Relaxed structures: P-4m2 InGaP2(100) [zincblende (110)] on P63/mmc MoSe2(0001)

4 cells of InGaP2(100) on 10 of MoSe2(0001), with [001] along [1-100]; the film is strained by +3.8% and +0.4% in the plane and −0.8% along its normal. The learned potential PET-MAD placed the film on the substrate, for up to three pairs of terminations. DFT then relaxed up to 6 Å on each side of the interface, with the rest of the substrate held and the rest of the film rigid, and the same atoms of each slab alone.

The interface (24 Ga, 24 In, 40 Mo, 48 P and 80 Se atoms), relaxed in r2SCAN+rVV10:
216
Lattice="0 5.733 0 -16.5498 0 0 0 0 61.44" pbc="T T F"
Se -14.89 0.955 6.694
Se -11.58 0.955 6.694
Se -8.27 0.955 6.694
Se -4.96 0.955 6.694
Se -1.65 0.955 6.694
Se -16.545 3.822 6.694
Se -13.235 3.822 6.694
Se -9.925 3.822 6.694
Se -6.615 3.822 6.694
Se -3.305 3.822 6.694
Mo -16.547 1.91 8.348
Mo -13.237 1.91 8.348
Mo -9.927 1.91 8.348
Mo -6.617 1.91 8.348
Mo -3.307 1.91 8.348
Mo -14.892 4.777 8.348
Mo -11.582 4.777 8.348
Mo -8.272 4.777 8.348
Mo -4.962 4.777 8.348
Mo -1.652 4.777 8.348
Se -14.892 0.954 9.997
Se -11.582 0.954 9.997
Se -8.273 0.954 9.997
Se -4.963 0.954 9.997
Se -1.653 0.954 9.997
Se -16.547 3.821 9.997
Se -13.237 3.821 9.997
Se -9.928 3.821 9.997
Se -6.617 3.821 9.997
Se -3.308 3.821 9.997
Se -13.24 1.911 13.282
Se -9.93 1.911 13.282
Se -6.62 1.911 13.282
Se -3.31 1.911 13.282
Se 0 1.911 13.282
Se -14.895 4.777 13.282
Se -11.585 4.777 13.282
Se -8.275 4.777 13.282
Se -4.965 4.777 13.282
Se -1.655 4.777 13.282
Mo -14.895 0.956 14.941
Mo -11.585 0.956 14.941
Mo -8.275 0.956 14.941
Mo -4.965 0.956 14.941
Mo -1.655 0.956 14.941
Mo -13.24 3.822 14.941
Mo -9.93 3.822 14.941
Mo -6.62 3.822 14.941
Mo -3.31 3.822 14.941
Mo 0 3.822 14.941
Se -13.24 1.911 16.601
Se -9.93 1.911 16.601
Se -6.62 1.911 16.601
Se -3.31 1.911 16.601
Se 0 1.911 16.601
Se -14.895 4.777 16.601
Se -11.585 4.777 16.601
Se -8.275 4.777 16.601
Se -4.965 4.777 16.601
Se -1.655 4.777 16.601
Se -14.895 0.956 19.845
Se -11.585 0.956 19.845
Se -8.275 0.956 19.845
Se -4.965 0.956 19.845
Se -1.655 0.956 19.845
Se -13.24 3.822 19.845
Se -9.93 3.822 19.845
Se -6.62 3.822 19.845
Se -3.31 3.822 19.845
Se 0 3.822 19.845
Mo -13.24 1.911 21.505
Mo -9.93 1.911 21.505
Mo -6.62 1.911 21.505
Mo -3.31 1.911 21.505
Mo 0 1.911 21.505
Mo -14.895 4.777 21.505
Mo -11.585 4.777 21.505
Mo -8.275 4.777 21.505
Mo -4.965 4.777 21.505
Mo -1.655 4.777 21.505
Se -14.895 0.956 23.164
Se -11.585 0.956 23.164
Se -8.275 0.956 23.164
Se -4.965 0.956 23.164
Se -1.655 0.956 23.164
Se -13.24 3.822 23.164
Se -9.93 3.822 23.164
Se -6.62 3.822 23.164
Se -3.31 3.822 23.164
Se 0 3.822 23.164
Se -13.243 1.911 26.371
Se -9.933 1.9 26.358
Se -6.619 1.899 26.357
Se -3.309 1.91 26.369
Se -0.001 1.917 26.377
Se -8.276 4.74 26.385
Se -14.897 4.774 26.387
Se -11.588 4.755 26.386
Se -4.964 4.752 26.386
Se -1.655 4.773 26.387
Mo -11.584 0.949 28.016
Mo -8.276 0.937 28.004
Mo -4.967 0.947 28.014
Mo -14.895 0.964 28.03
Mo -1.657 0.963 28.029
Mo -13.245 3.809 28.046
Mo -9.934 3.791 28.047
Mo -6.618 3.789 28.047
Mo -3.306 3.807 28.046
Mo -0.001 3.818 28.046
Se -13.228 1.893 29.694
Se -9.92 1.869 29.675
Se -6.63 1.867 29.673
Se -3.325 1.89 29.691
Se -0.002 1.904 29.703
Se -14.898 4.796 29.688
Se -11.594 4.78 29.692
Se -8.277 4.767 29.692
Se -4.958 4.777 29.692
Se -1.652 4.795 29.69
P -14.546 3.152 32.696
P -10.413 3.163 32.726
P -6.25 3.164 32.729
P -2.112 3.152 32.698
In -12.479 4.5 33.143
In -8.331 4.499 33.108
In -4.182 4.5 33.136
In -0.054 4.495 33.168
P -12.466 0.711 34.733
P -8.329 0.701 34.721
P -4.191 0.709 34.731
P -0.054 0.716 34.738
Ga -14.529 1.995 34.751
Ga -10.389 1.992 34.759
Ga -6.266 1.991 34.759
Ga -2.129 1.995 34.752
In -12.464 4.835 36.743
In -8.328 4.835 36.738
In -4.193 4.835 36.742
In -0.054 4.835 36.746
P -14.534 3.312 36.755
P -10.396 3.309 36.759
P -6.261 3.309 36.759
P -2.123 3.312 36.755
P -12.466 0.691 38.721
P -8.328 0.691 38.721
P -4.191 0.691 38.721
P -0.053 0.691 38.721
Ga -14.535 1.976 38.722
Ga -10.397 1.976 38.722
Ga -6.26 1.976 38.722
Ga -2.122 1.976 38.722
P -14.535 3.321 40.698
P -10.398 3.321 40.698
P -6.26 3.321 40.698
P -2.123 3.321 40.698
In -12.466 4.834 40.698
In -8.329 4.834 40.698
In -4.191 4.834 40.698
In -0.054 4.834 40.698
P -12.466 0.691 42.674
P -8.328 0.691 42.674
P -4.191 0.691 42.674
P -0.053 0.691 42.674
Ga -14.535 1.976 42.674
Ga -10.397 1.976 42.674
Ga -6.26 1.976 42.674
Ga -2.122 1.976 42.674
P -14.535 3.321 44.65
P -10.398 3.321 44.65
P -6.26 3.321 44.65
P -2.123 3.321 44.65
In -12.466 4.834 44.65
In -8.329 4.834 44.65
In -4.191 4.834 44.65
In -0.054 4.834 44.65
P -12.466 0.691 46.626
P -8.328 0.691 46.626
P -4.191 0.691 46.626
P -0.053 0.691 46.626
Ga -14.535 1.976 46.627
Ga -10.397 1.976 46.627
Ga -6.26 1.976 46.627
Ga -2.122 1.976 46.627
P -14.535 3.321 48.603
P -10.398 3.321 48.603
P -6.26 3.321 48.603
P -2.123 3.321 48.603
In -12.466 4.834 48.602
In -8.329 4.834 48.602
In -4.191 4.834 48.602
In -0.054 4.834 48.602
Ga -14.532 1.96 50.547
Ga -10.395 1.96 50.547
Ga -6.257 1.96 50.547
Ga -2.12 1.96 50.547
P -12.464 0.665 50.606
P -8.326 0.665 50.606
P -4.189 0.665 50.606
P -0.051 0.665 50.606
P -14.535 3.339 52.507
P -10.398 3.339 52.507
P -6.26 3.339 52.507
P -2.123 3.339 52.507
In -12.464 4.843 52.66
In -8.327 4.843 52.66
In -4.19 4.843 52.66
In -0.052 4.843 52.66
Ga -14.538 1.616 54.096
Ga -10.401 1.616 54.096
Ga -6.263 1.616 54.096
Ga -2.126 1.616 54.096
P -12.47 0.587 54.764
P -8.333 0.587 54.764
P -4.196 0.587 54.764
P -0.058 0.587 54.764

The strained slab of P-4m2 InGaP2(100) [zincblende (110)] alone (24 Ga, 24 In and 48 P atoms), relaxed in r2SCAN+rVV10:
96
Lattice="0 5.733 0 -16.5498 0 0 0 0 35.84" pbc="T T F"
P -14.538 3.131 6.873
P -10.401 3.131 6.873
P -6.263 3.131 6.873
P -2.126 3.131 6.873
In -12.469 4.437 7.41
In -8.332 4.437 7.41
In -4.194 4.437 7.41
In -0.057 4.437 7.41
P -12.466 0.688 8.95
P -8.329 0.688 8.95
P -4.191 0.688 8.95
P -0.054 0.688 8.95
Ga -14.535 1.977 8.937
Ga -10.398 1.977 8.937
Ga -6.26 1.977 8.937
Ga -2.123 1.977 8.937
P -14.535 3.295 10.956
P -10.398 3.295 10.956
P -6.26 3.295 10.956
P -2.123 3.295 10.956
In -12.466 4.822 10.966
In -8.329 4.822 10.966
In -4.192 4.822 10.966
In -0.054 4.822 10.966
P -12.466 0.688 12.933
P -8.329 0.688 12.933
P -4.191 0.688 12.933
P -0.054 0.688 12.933
Ga -14.535 1.972 12.933
Ga -10.398 1.972 12.933
Ga -6.26 1.972 12.933
Ga -2.123 1.972 12.933
P -14.535 3.318 14.909
P -10.398 3.318 14.909
P -6.261 3.318 14.909
P -2.123 3.318 14.909
In -12.467 4.831 14.909
In -8.329 4.831 14.909
In -4.192 4.831 14.909
In -0.054 4.831 14.909
P -12.466 0.688 16.885
P -8.329 0.688 16.885
P -4.191 0.688 16.885
P -0.054 0.688 16.885
Ga -14.535 1.972 16.886
Ga -10.398 1.972 16.886
Ga -6.26 1.972 16.886
Ga -2.123 1.972 16.886
P -14.535 3.318 18.862
P -10.398 3.318 18.862
P -6.261 3.318 18.862
P -2.123 3.318 18.862
In -12.467 4.831 18.861
In -8.329 4.831 18.861
In -4.192 4.831 18.861
In -0.054 4.831 18.861
P -12.466 0.688 20.838
P -8.329 0.688 20.838
P -4.191 0.688 20.838
P -0.054 0.688 20.838
Ga -14.535 1.972 20.838
Ga -10.398 1.972 20.838
Ga -6.26 1.972 20.838
Ga -2.123 1.972 20.838
P -14.535 3.318 22.814
P -10.398 3.318 22.814
P -6.261 3.318 22.814
P -2.123 3.318 22.814
In -12.467 4.831 22.814
In -8.329 4.831 22.814
In -4.192 4.831 22.814
In -0.054 4.831 22.814
P -12.464 0.662 24.817
P -8.327 0.662 24.817
P -4.189 0.662 24.817
P -0.052 0.662 24.817
Ga -14.532 1.957 24.759
Ga -10.395 1.957 24.759
Ga -6.257 1.957 24.759
Ga -2.12 1.957 24.759
P -14.535 3.336 26.719
P -10.398 3.336 26.719
P -6.26 3.336 26.719
P -2.123 3.336 26.719
In -12.465 4.84 26.872
In -8.327 4.84 26.872
In -4.19 4.84 26.872
In -0.052 4.84 26.872
Ga -14.539 1.613 28.307
Ga -10.401 1.613 28.307
Ga -6.264 1.613 28.307
Ga -2.126 1.613 28.307
P -12.471 0.584 28.975
P -8.333 0.584 28.975
P -4.196 0.584 28.975
P -0.058 0.584 28.975

The interface (24 Ga, 24 In, 40 Mo, 48 P and 80 Se atoms), relaxed in r2SCAN+rVV10:
216
Lattice="0 5.733 0 -16.5498 0 0 0 0 61.44" pbc="T T F"
Se -14.89 0.955 6.638
Se -11.58 0.955 6.638
Se -8.27 0.955 6.638
Se -4.96 0.955 6.638
Se -1.65 0.955 6.638
Se -16.545 3.822 6.638
Se -13.235 3.822 6.638
Se -9.925 3.822 6.638
Se -6.615 3.822 6.638
Se -3.305 3.822 6.638
Mo -16.547 1.91 8.292
Mo -13.237 1.91 8.292
Mo -9.927 1.91 8.292
Mo -6.617 1.91 8.292
Mo -3.307 1.91 8.292
Mo -14.892 4.777 8.292
Mo -11.582 4.777 8.292
Mo -8.272 4.777 8.292
Mo -4.962 4.777 8.292
Mo -1.652 4.777 8.292
Se -14.892 0.954 9.941
Se -11.582 0.954 9.941
Se -8.273 0.954 9.941
Se -4.963 0.954 9.941
Se -1.653 0.954 9.941
Se -16.547 3.821 9.941
Se -13.237 3.821 9.941
Se -9.928 3.821 9.941
Se -6.617 3.821 9.941
Se -3.308 3.821 9.941
Se -13.24 1.911 13.226
Se -9.93 1.911 13.226
Se -6.62 1.911 13.226
Se -3.31 1.911 13.226
Se 0 1.911 13.226
Se -14.895 4.777 13.226
Se -11.585 4.777 13.226
Se -8.275 4.777 13.226
Se -4.965 4.777 13.226
Se -1.655 4.777 13.226
Mo -14.895 0.956 14.885
Mo -11.585 0.956 14.885
Mo -8.275 0.956 14.885
Mo -4.965 0.956 14.885
Mo -1.655 0.956 14.885
Mo -13.24 3.822 14.885
Mo -9.93 3.822 14.885
Mo -6.62 3.822 14.885
Mo -3.31 3.822 14.885
Mo 0 3.822 14.885
Se -13.24 1.911 16.545
Se -9.93 1.911 16.545
Se -6.62 1.911 16.545
Se -3.31 1.911 16.545
Se 0 1.911 16.545
Se -14.895 4.777 16.545
Se -11.585 4.777 16.545
Se -8.275 4.777 16.545
Se -4.965 4.777 16.545
Se -1.655 4.777 16.545
Se -14.895 0.956 19.789
Se -11.585 0.956 19.789
Se -8.275 0.956 19.789
Se -4.965 0.956 19.789
Se -1.655 0.956 19.789
Se -13.24 3.822 19.789
Se -9.93 3.822 19.789
Se -6.62 3.822 19.789
Se -3.31 3.822 19.789
Se 0 3.822 19.789
Mo -13.24 1.911 21.448
Mo -9.93 1.911 21.448
Mo -6.62 1.911 21.448
Mo -3.31 1.911 21.448
Mo 0 1.911 21.448
Mo -14.895 4.777 21.448
Mo -11.585 4.777 21.448
Mo -8.275 4.777 21.448
Mo -4.965 4.777 21.448
Mo -1.655 4.777 21.448
Se -14.895 0.956 23.108
Se -11.585 0.956 23.108
Se -8.275 0.956 23.108
Se -4.965 0.956 23.108
Se -1.655 0.956 23.108
Se -13.24 3.822 23.108
Se -9.93 3.822 23.108
Se -6.62 3.822 23.108
Se -3.31 3.822 23.108
Se 0 3.822 23.108
Se -13.241 1.917 26.346
Se -9.932 1.905 26.335
Se -6.62 1.899 26.33
Se -3.308 1.907 26.337
Se 0.001 1.918 26.346
Se -8.275 4.749 26.35
Se -14.895 4.78 26.354
Se -11.586 4.768 26.352
Se -4.964 4.75 26.35
Se -1.654 4.771 26.353
Mo -8.274 0.938 27.981
Mo -4.965 0.94 27.982
Mo -14.895 0.967 28.002
Mo -11.584 0.956 27.994
Mo -1.656 0.958 27.996
Mo -13.241 3.821 28.012
Mo -9.932 3.805 28.011
Mo -6.62 3.795 28.012
Mo -3.307 3.807 28.012
Mo 0.001 3.822 28.013
Se -9.917 1.885 29.649
Se -6.621 1.871 29.64
Se -13.232 1.906 29.666
Se -3.324 1.888 29.651
Se -0.006 1.907 29.668
Se -14.895 4.798 29.656
Se -11.589 4.786 29.659
Se -8.278 4.768 29.662
Se -4.961 4.769 29.662
Se -1.651 4.789 29.659
P -14.844 3.254 32.718
P -10.715 3.265 32.728
P -6.568 3.277 32.74
P -2.422 3.264 32.726
Ga -12.78 4.281 33.386
Ga -8.642 4.285 33.377
Ga -4.494 4.285 33.379
Ga -0.358 4.28 33.387
In -14.842 1.785 34.822
In -10.704 1.784 34.819
In -6.568 1.784 34.818
In -2.431 1.784 34.819
P -12.775 0.282 34.966
P -8.638 0.282 34.964
P -4.497 0.283 34.964
P -0.36 0.282 34.966
P -14.842 3.344 36.871
P -10.706 3.342 36.87
P -6.567 3.341 36.87
P -2.429 3.342 36.87
Ga -12.773 4.634 36.929
Ga -8.636 4.634 36.927
Ga -4.499 4.634 36.928
Ga -0.361 4.634 36.93
P -12.774 0.261 38.877
P -8.637 0.261 38.877
P -4.499 0.261 38.877
P -0.362 0.261 38.877
In -14.843 1.774 38.877
In -10.705 1.774 38.877
In -6.568 1.774 38.877
In -2.43 1.774 38.877
P -14.842 3.364 40.853
P -10.705 3.364 40.853
P -6.567 3.364 40.853
P -2.43 3.364 40.853
Ga -12.774 4.649 40.853
Ga -8.636 4.649 40.853
Ga -4.499 4.649 40.853
Ga -0.361 4.649 40.853
P -12.774 0.261 42.829
P -8.637 0.261 42.829
P -4.499 0.261 42.829
P -0.362 0.261 42.829
In -14.843 1.774 42.829
In -10.705 1.774 42.829
In -6.568 1.774 42.829
In -2.43 1.774 42.829
P -14.842 3.364 44.805
P -10.705 3.364 44.805
P -6.567 3.364 44.805
P -2.43 3.364 44.805
Ga -12.774 4.649 44.805
Ga -8.636 4.649 44.805
Ga -4.499 4.649 44.805
Ga -0.361 4.649 44.805
P -12.774 0.261 46.782
P -8.637 0.261 46.782
P -4.499 0.261 46.782
P -0.362 0.261 46.782
In -14.843 1.774 46.781
In -10.705 1.774 46.781
In -6.568 1.774 46.781
In -2.43 1.774 46.781
P -14.842 3.364 48.758
P -10.705 3.364 48.758
P -6.567 3.364 48.758
P -2.43 3.364 48.758
Ga -12.774 4.649 48.758
Ga -8.636 4.649 48.758
Ga -4.499 4.649 48.758
Ga -0.361 4.649 48.758
P -12.774 0.231 50.738
P -8.637 0.231 50.738
P -4.499 0.231 50.738
P -0.362 0.231 50.738
In -14.841 1.763 50.712
In -10.704 1.763 50.712
In -6.566 1.763 50.712
In -2.429 1.763 50.712
P -14.842 3.352 52.739
P -10.704 3.352 52.739
P -6.567 3.352 52.739
P -2.429 3.352 52.739
Ga -12.772 4.637 52.75
Ga -8.634 4.637 52.75
Ga -4.497 4.637 52.75
Ga -0.359 4.637 52.75
In -14.85 1.374 54.281
In -10.713 1.374 54.281
In -6.575 1.374 54.281
In -2.438 1.374 54.281
P -12.78 0.069 54.825
P -8.643 0.069 54.825
P -4.505 0.069 54.825
P -0.368 0.069 54.825

The strained slab of P-4m2 InGaP2(100) [zincblende (110)] alone (24 Ga, 24 In and 48 P atoms), relaxed in r2SCAN+rVV10:
96
Lattice="0 5.733 0 -16.5498 0 0 0 0 35.84" pbc="T T F"
P -14.844 3.259 6.858
P -10.707 3.257 6.857
P -6.571 3.257 6.857
P -2.433 3.259 6.859
Ga -12.775 4.265 7.548
Ga -8.639 4.265 7.547
Ga -4.503 4.265 7.548
Ga -0.364 4.265 7.549
In -14.844 1.781 8.96
In -10.707 1.781 8.959
In -6.569 1.781 8.959
In -2.432 1.782 8.96
P -12.775 0.277 9.121
P -8.638 0.277 9.121
P -4.5 0.277 9.121
P -0.363 0.277 9.121
P -14.843 3.337 11.019
P -10.706 3.336 11.018
P -6.569 3.336 11.018
P -2.431 3.337 11.019
Ga -12.774 4.628 11.082
Ga -8.637 4.628 11.082
Ga -4.5 4.628 11.082
Ga -0.362 4.628 11.082
P -12.776 0.254 13.027
P -8.638 0.254 13.027
P -4.501 0.254 13.027
P -0.363 0.254 13.027
In -14.844 1.767 13.027
In -10.707 1.767 13.027
In -6.569 1.767 13.027
In -2.432 1.767 13.027
P -14.844 3.357 15.003
P -10.706 3.357 15.003
P -6.569 3.357 15.003
P -2.432 3.357 15.003
Ga -12.775 4.642 15.003
Ga -8.638 4.642 15.003
Ga -4.5 4.642 15.003
Ga -0.363 4.642 15.003
P -12.776 0.254 16.979
P -8.638 0.254 16.979
P -4.501 0.254 16.979
P -0.363 0.254 16.979
In -14.844 1.767 16.979
In -10.707 1.767 16.979
In -6.569 1.767 16.979
In -2.432 1.767 16.979
P -14.844 3.357 18.955
P -10.706 3.357 18.955
P -6.569 3.357 18.955
P -2.432 3.357 18.955
Ga -12.775 4.642 18.955
Ga -8.638 4.642 18.955
Ga -4.5 4.642 18.955
Ga -0.363 4.642 18.955
P -12.776 0.254 20.931
P -8.638 0.254 20.931
P -4.501 0.254 20.931
P -0.363 0.254 20.931
In -14.844 1.767 20.931
In -10.707 1.767 20.931
In -6.569 1.767 20.931
In -2.432 1.767 20.931
P -14.844 3.357 22.907
P -10.706 3.357 22.907
P -6.569 3.357 22.907
P -2.432 3.357 22.907
Ga -12.775 4.642 22.908
Ga -8.638 4.642 22.908
Ga -4.5 4.642 22.908
Ga -0.363 4.642 22.908
P -12.776 0.224 24.888
P -8.638 0.224 24.888
P -4.501 0.224 24.888
P -0.363 0.224 24.888
In -14.843 1.756 24.862
In -10.705 1.756 24.862
In -6.568 1.756 24.862
In -2.43 1.756 24.862
P -14.843 3.345 26.889
P -10.706 3.345 26.889
P -6.568 3.345 26.889
P -2.431 3.345 26.889
Ga -12.773 4.63 26.9
Ga -8.636 4.63 26.9
Ga -4.498 4.63 26.9
Ga -0.361 4.63 26.9
In -14.852 1.367 28.431
In -10.714 1.367 28.431
In -6.577 1.367 28.431
In -2.439 1.367 28.431
P -12.782 0.062 28.975
P -8.644 0.062 28.975
P -4.507 0.062 28.975
P -0.369 0.062 28.975
